Relaxed crystal structures

Bi2GaSnTe6 (R-3m), relaxed in r2SCAN+rVV10:
{"group": "R-3m", "cell": {"a": 4.276, "c": 58.969}, "sites": [["Bi", "6c", 0, 0, 0.0979], ["Ga", "3a", 0, 0, 0], ["Sn", "3b", 0, 0, 0.5], ["Te", "6c", 0, 0, 0.1983], ["Te", "6c", 0, 0, 0.3079], ["Te", "6c", 0, 0, 0.401]]}

Bi2GaSnTe6 (P-1), relaxed in r2SCAN+rVV10:
{"group": "P-1", "cell": {"a": 7.582, "b": 4.345, "c": 20.54, "alpha": 90.91, "beta": 91.19, "gamma": 90.82}, "sites": [["Ga", "2i", 0.8476, 0.7451, 0.0393], ["Te", "2i", 0.0341, 0.2472, 0.0828], ["Te", "2i", 0.5162, 0.6445, 0.0607], ["Te", "2i", 0.2346, 0.7249, 0.2251], ["Te", "2i", 0.7262, 0.2168, 0.2226], ["Bi", "2i", 0.403, 0.2306, 0.309], ["Bi", "2i", 0.9027, 0.7299, 0.3064], ["Te", "2i", 0.5789, 0.7426, 0.4097], ["Te", "2i", 0.075, 0.2378, 0.408], ["Sn", "2i", 0.7499, 0.2503, 0.501]]}

Bi2GaSnTe6 (C2/m), relaxed in r2SCAN+rVV10:
{"group": "C2/m", "cell": {"a": 7.567, "b": 4.341, "c": 40.855, "beta": 94.14}, "sites": [["Te", "4i", 0.1291, 0, 0.026], ["Ga", "4i", -0.014, 0, 0.0809], ["Te", "4i", 0.3411, 0, 0.1092], ["Te", "4i", 0.716, 0, 0.1849], ["Bi", "4i", 0.0651, 0, 0.2271], ["Te", "4i", 0.4175, 0, 0.2781], ["Sn", "4i", 0.7679, 0, 0.3241], ["Te", "4i", 0.1183, 0, 0.3701], ["Bi", "4i", 0.4704, 0, 0.421], ["Te", "4i", 0.8196, 0, 0.4633]]}

Bi2GaSnTe6 (P-3m1), relaxed in r2SCAN+rVV10:
{"group": "P-3m1", "cell": {"a": 4.332, "c": 122.685}, "sites": [["Ga", "2c", 0, 0, 0.0099], ["Te", "2d", "1/3", "2/3", 0.0189], ["Te", "2d", "2/3", "1/3", 0.0451], ["Ga", "2c", 0, 0, 0.0543], ["Ga", "2c", 0, 0, 0.0742], ["Te", "2d", "2/3", "1/3", 0.0834], ["Te", "2d", "1/3", "2/3", 0.109], ["Bi", "2c", 0, 0, 0.1231], ["Te", "2d", "2/3", "1/3", 0.1401], ["Sn", "2d", "1/3", "2/3", 0.1554], ["Te", "2c", 0, 0, 0.1708], ["Bi", "2d", "2/3", "1/3", 0.1878], ["Te", "2d", "1/3", "2/3", 0.2019], ["Te", "2c", 0, 0, 0.2265], ["Bi", "2d", "2/3", "1/3", 0.2407], ["Te", "2d", "1/3", "2/3", 0.2577], ["Sn", "2c", 0, 0, 0.273], ["Te", "2d", "2/3", "1/3", 0.2884], ["Bi", "2d", "1/3", "2/3", 0.3054], ["Te", "2c", 0, 0, 0.3195], ["Te", "2d", "2/3", "1/3", 0.3441], ["Bi", "2d", "1/3", "2/3", 0.3583], ["Te", "2c", 0, 0, 0.3753], ["Sn", "2d", "2/3", "1/3", 0.3906], ["Te", "2d", "1/3", "2/3", 0.4059], ["Bi", "2c", 0, 0, 0.423], ["Te", "2d", "2/3", "1/3", 0.4372], ["Te", "2d", "1/3", "2/3", 0.4602], ["Te", "2c", 0, 0, 0.4747], ["Te", "2d", "2/3", "1/3", 0.4892]]}

Bi2GaSnTe6 (P-3m1), relaxed in r2SCAN+rVV10:
{"group": "P-3m1", "cell": {"a": 4.337, "c": 124.111}, "sites": [["Te", "1a", 0, 0, 0], ["Sn", "2d", "1/3", "2/3", 0.0156], ["Te", "2d", "2/3", "1/3", 0.03], ["Ga", "2d", "2/3", "1/3", 0.0508], ["Te", "2d", "1/3", "2/3", 0.0597], ["Te", "2c", 0, 0, 0.0855], ["Ga", "2d", "2/3", "1/3", 0.0945], ["Te", "2d", "2/3", "1/3", 0.1153], ["Sn", "2c", 0, 0, 0.1297], ["Te", "2d", "1/3", "2/3", 0.1453], ["Sn", "2d", "2/3", "1/3", 0.1608], ["Te", "2c", 0, 0, 0.1752], ["Ga", "2c", 0, 0, 0.196], ["Te", "2d", "2/3", "1/3", 0.205], ["Te", "2d", "1/3", "2/3", 0.2301], ["Bi", "2c", 0, 0, 0.2441], ["Te", "2d", "2/3", "1/3", 0.2608], ["Bi", "2d", "1/3", "2/3", 0.2774], ["Te", "2c", 0, 0, 0.2914], ["Te", "2d", "2/3", "1/3", 0.3157], ["Bi", "2d", "1/3", "2/3", 0.3297], ["Te", "2c", 0, 0, 0.3464], ["Bi", "2d", "2/3", "1/3", 0.363], ["Te", "2d", "1/3", "2/3", 0.377], ["Te", "2c", 0, 0, 0.4013], ["Bi", "2d", "2/3", "1/3", 0.4153], ["Te", "2d", "1/3", "2/3", 0.4319], ["Bi", "2c", 0, 0, 0.4486], ["Te", "2d", "2/3", "1/3", 0.4627], ["Te", "2d", "1/3", "2/3", 0.4858], ["Te", "1b", 0, 0, 0.5]]}

Ga2Te3 (C2/m), no spin, relaxed in r2SCAN+rVV10:
{"group": "C2/m", "cell": {"a": 21.538, "b": 4.149, "c": 7.381, "beta": 76.24}, "sites": [["Ga", "4i", 0.0414, 0, 0.1491], ["Ga", "4i", 0.1991, 0.5, 0.1493], ["Te", "4i", 0.918, 0, 0.2078], ["Te", "4i", 0.0804, 0.5, 0.33], ["Te", "4i", 0.7665, 0.5, 0.2275]]}

Bi2GaSnTe6 (P-1), relaxed in r2SCAN+rVV10:
{"group": "P-1", "cell": {"a": 11.569, "b": 4.348, "c": 41.71, "alpha": 87.91, "beta": 85.06, "gamma": 80.02}, "sites": [["Ga", "2i", 0.1039, 0.9327, 0.022], ["Ga", "2i", 0.4159, 0.282, 0.0243], ["Te", "2i", 0.8802, 0.0418, 0.0401], ["Te", "2i", 0.2007, 0.3781, 0.0502], ["Te", "2i", 0.5417, 0.7182, 0.04], ["Te", "2i", 0.9627, 0.4838, 0.1183], ["Te", "2i", 0.3031, 0.81, 0.1192], ["Te", "2i", 0.6326, 0.1467, 0.1184], ["Bi", "2i", 0.0644, 0.9189, 0.1596], ["Bi", "2i", 0.4005, 0.2487, 0.1603], ["Bi", "2i", 0.731, 0.5844, 0.1597], ["Te", "2i", 0.1629, 0.3577, 0.2098], ["Te", "2i", 0.4966, 0.6863, 0.2103], ["Te", "2i", 0.8301, 1.0227, 0.2096], ["Sn", "2i", 0.2621, 0.7932, 0.255], ["Sn", "2i", 0.5942, 0.1234, 0.2548], ["Sn", "2i", 0.9287, 0.4573, 0.2546], ["Te", "2i", 0.3607, 0.232, 0.3005], ["Te", "2i", 0.6924, 0.5585, 0.2993], ["Te", "2i", 0.0282, 0.9001, 0.2998], ["Bi", "2i", 0.4593, 0.6681, 0.3506], ["Bi", "2i", 0.7901, 0.9941, 0.3485], ["Bi", "2i", 0.1238, 0.3289, 0.35], ["Te", "2i", 0.5618, 0.1051, 0.3916], ["Te", "2i", 0.8866, 0.4284, 0.3898], ["Te", "2i", 0.2242, 0.7768, 0.3919], ["Te", "2i", 0.9768, 0.8029, 0.4595], ["Ga", "2i", 0.0994, 0.2358, 0.4782], ["Te", "2i", 0.324, 0.1667, 0.4618], ["Te", "2i", 0.5979, 0.6072, 0.484]]}

Bi2GaSnTe6 (P-1), relaxed in r2SCAN+rVV10:
{"group": "P-1", "cell": {"a": 7.57, "b": 4.342, "c": 82.308, "alpha": 90, "beta": 88.27, "gamma": 90}, "sites": [["Ga", "2i", 0.862, 0.75, 0.0118], ["Te", "2i", 0.0588, 0.25, 0.0202], ["Te", "2i", 0.5313, 0.75, 0.0195], ["Ga", "2i", 0.542, 0.75, 0.0507], ["Te", "2i", 0.2136, 0.75, 0.0599], ["Te", "2i", 0.7408, 0.25, 0.0592], ["Ga", "2i", 0.233, 0.7501, 0.0903], ["Ga", "2i", 0.7232, 0.2501, 0.0908], ["Te", "2i", 0.8904, 0.7501, 0.1036], ["Te", "2i", 0.3918, 0.2501, 0.1046], ["Te", "2i", 0.0456, 0.2501, 0.1422], ["Te", "2i", 0.5465, 0.7501, 0.1424], ["Bi", "2i", 0.2065, 0.7501, 0.1631], ["Bi", "2i", 0.7062, 0.2501, 0.1632], ["Te", "2i", 0.3659, 0.2501, 0.1884], ["Te", "2i", 0.8663, 0.7501, 0.1885], ["Sn", "2i", 0.526, 0.7501, 0.2112], ["Sn", "2i", 0.0258, 0.2501, 0.2112], ["Te", "2i", 0.686, 0.2501, 0.2339], ["Te", "2i", 0.1862, 0.7502, 0.234], ["Bi", "2i", 0.8454, 0.7501, 0.2592], ["Bi", "2i", 0.3453, 0.2502, 0.2592], ["Te", "2i", 0.0058, 0.2502, 0.2801], ["Te", "2i", 0.506, 0.7502, 0.2801], ["Te", "2i", 0.1606, 0.7501, 0.3165], ["Te", "2i", 0.6606, 0.2502, 0.3165], ["Bi", "2i", 0.32, 0.2501, 0.3375], ["Bi", "2i", 0.82, 0.7503, 0.3375], ["Te", "2i", 0.4806, 0.7497, 0.3627], ["Te", "2i", -0.0194, 0.2507, 0.3627], ["Sn", "2i", 0.6381, 0.2492, 0.3855], ["Sn", "2i", 0.1381, 0.7512, 0.3855], ["Te", "2i", 0.8, 0.7478, 0.4082], ["Te", "2i", 0.3, 0.2527, 0.4082], ["Bi", "2i", -0.0454, 0.2466, 0.4335], ["Bi", "2i", 0.4546, 0.7539, 0.4335], ["Te", "2i", 0.1177, 0.7431, 0.4546], ["Te", "2i", 0.6177, 0.2574, 0.4546], ["Te", "2i", 0.8893, 1.1482, 0.4892], ["Te", "2i", 0.3893, -0.1482, 0.4892]]}

Bi2GaSnTe6 (Cm), relaxed in r2SCAN+rVV10:
{"group": "Cm", "cell": {"a": 7.581, "b": 12.979, "c": 6.905, "beta": 90.63}, "sites": [["Bi", "4b", 0, 0.1736, 0], ["Ga", "2a", 0.1711, 0, 0.6075], ["Sn", "2a", 0.53, 0, 0.9899], ["Te", "2a", 0.1912, 0, 0.2227], ["Te", "2a", 0.8406, 0, 0.6994], ["Te", "4b", 0.179, 0.3359, 0.2533], ["Te", "4b", 0.3518, 0.163, 0.7043]]}

Bi4Sn2Te9 (C2/m), no spin, relaxed in r2SCAN+rVV10:
{"group": "C2/m", "cell": {"a": 7.459, "b": 13.129, "c": 10.7, "beta": 103.29}, "sites": [["Bi", "8j", 0.1022, 0.1675, 0.8031], ["Sn", "4i", 0.3956, 0, 0.189], ["Te", "2a", 0, 0, 0], ["Te", "4g", 0, 0.3355, 0], ["Te", "4i", 0.2239, 0, 0.6421], ["Te", "8j", 0.2085, 0.3388, 0.6431]]}

Bi2GaSnTe6 (P21/m), relaxed in r2SCAN+rVV10:
{"group": "P2_1/m", "cell": {"a": 7.48, "b": 4.249, "c": 83.927, "beta": 89.86}, "sites": [["Ga", "2e", 0.8628, 0.75, 0.0114], ["Te", "2e", 0.0656, 0.25, 0.02], ["Te", "2e", 0.5307, 0.75, 0.0191], ["Ga", "2e", 0.5552, 0.75, 0.05], ["Te", "2e", 0.2273, 0.75, 0.059], ["Te", "2e", 0.7613, 0.25, 0.0582], ["Ga", "2e", 0.2575, 0.75, 0.0889], ["Ga", "2e", 0.748, 0.25, 0.0893], ["Te", "2e", 0.92, 0.75, 0.1022], ["Te", "2e", 0.4213, 0.25, 0.1032], ["Te", "2e", 0.0796, 0.25, 0.1398], ["Te", "2e", 0.598, 0.75, 0.1405], ["Bi", "2e", 0.2558, 0.75, 0.1606], ["Sn", "2e", 0.7572, 0.25, 0.1605], ["Te", "2e", 0.4286, 0.25, 0.1849], ["Te", "2e", 0.9206, 0.75, 0.1844], ["Sn", "2e", 0.592, 0.75, 0.2091], ["Bi", "2e", 0.0936, 0.25, 0.2087], ["Te", "2e", 0.752, 0.25, 0.229], ["Te", "2e", 0.2689, 0.75, 0.2295], ["Te", "2e", 0.9247, 0.75, 0.2649], ["Te", "2e", 0.4225, 0.25, 0.265], ["Bi", "2e", 0.0902, 0.25, 0.2865], ["Bi", "2e", 0.5921, 0.75, 0.2857], ["Te", "2e", 0.2635, 0.75, 0.3112], ["Te", "2e", 0.7568, 0.25, 0.3109], ["Sn", "2e", 0.425, 0.25, 0.3354], ["Bi", "2e", 0.9265, 0.75, 0.3355], ["Te", "2e", 0.5868, 0.75, 0.3554], ["Te", "2e", 0.1006, 0.25, 0.356], ["Te", "2e", 0.7593, 0.25, 0.3914], ["Te", "2e", 0.2563, 0.75, 0.3915], ["Bi", "2e", 0.924, 0.75, 0.4131], ["Bi", "2e", 0.426, 0.25, 0.4122], ["Te", "2e", 0.0978, 0.25, 0.4378], ["Te", "2e", 0.5906, 0.75, 0.4372], ["Sn", "2e", 0.2593, 0.75, 0.462], ["Bi", "2e", 0.7589, 0.25, 0.462], ["Te", "2e", 0.421, 0.25, 0.4822], ["Te", "2e", 0.9334, 0.75, 0.4824]]}

Bi2GaSnTe6 (P3m1), relaxed in r2SCAN+rVV10:
{"group": "P3m1", "cell": {"a": 4.288, "c": 21.073}, "sites": [["Te", "1a", 0, 0, 0], ["Ga", "1b", "1/3", "2/3", 0.0541], ["Te", "1b", "1/3", "2/3", 0.1754], ["Bi", "1c", "2/3", "1/3", 0.2697], ["Te", "1a", 0, 0, 0.3543], ["Te", "1b", "1/3", "2/3", 0.4965], ["Sn", "1c", "2/3", "1/3", 0.5736], ["Te", "1a", 0, 0, 0.6698], ["Bi", "1b", "1/3", "2/3", 0.7676], ["Te", "1c", "2/3", "1/3", 0.8525]]}

Bi2SnTe6 (P2/c), no spin, relaxed in r2SCAN+rVV10:
{"group": "P2/c", "cell": {"a": 18.767, "b": 4.428, "c": 7.646, "beta": 96.66}, "sites": [["Bi", "4g", 0.2091, 0.2467, 0.4818], ["Sn", "2e", 0, 0.7517, 0.25], ["Te", "4g", 0.0992, 0.253, 0.1126], ["Te", "4g", 0.3004, 0.2572, 0.8393], ["Te", "4g", 0.4527, 0.1467, 0.6012]]}

Bi2GaSnTe6 (P21/m), relaxed in r2SCAN+rVV10:
{"group": "P2_1/m", "cell": {"a": 7.517, "b": 4.237, "c": 42.047, "beta": 89.9}, "sites": [["Bi", "2e", 0.0825, 0.25, 0.3248], ["Bi", "2e", 0.0945, 0.25, 0.1682], ["Bi", "2e", 0.4162, 0.25, 0.6733], ["Bi", "2e", 0.7443, 0.25, 0.4241], ["Ga", "2e", 0.0642, 0.25, 0.9026], ["Ga", "2e", 0.3606, 0.25, 0.9784], ["Sn", "2e", 0.3992, 0.25, 0.8243], ["Sn", "2e", 0.7551, 0.25, 0.5758], ["Te", "2e", 0.0283, 0.25, 0.9637], ["Te", "2e", 0.0785, 0.25, 0.7872], ["Te", "2e", 0.0855, 0.25, 0.6254], ["Te", "2e", 0.0806, 0.25, 0.4643], ["Te", "2e", 0.4061, 0.25, 0.3762], ["Te", "2e", 0.4318, 0.25, 0.5351], ["Te", "2e", 0.4192, 0.25, 0.2111], ["Te", "2e", 0.4423, 0.25, 0.0406], ["Te", "2e", 0.7426, 0.25, 0.8789], ["Te", "2e", 0.7467, 0.25, 0.7168], ["Te", "2e", 0.7477, 0.25, 0.1193], ["Te", "2e", 0.7497, 0.25, 0.2838]]}
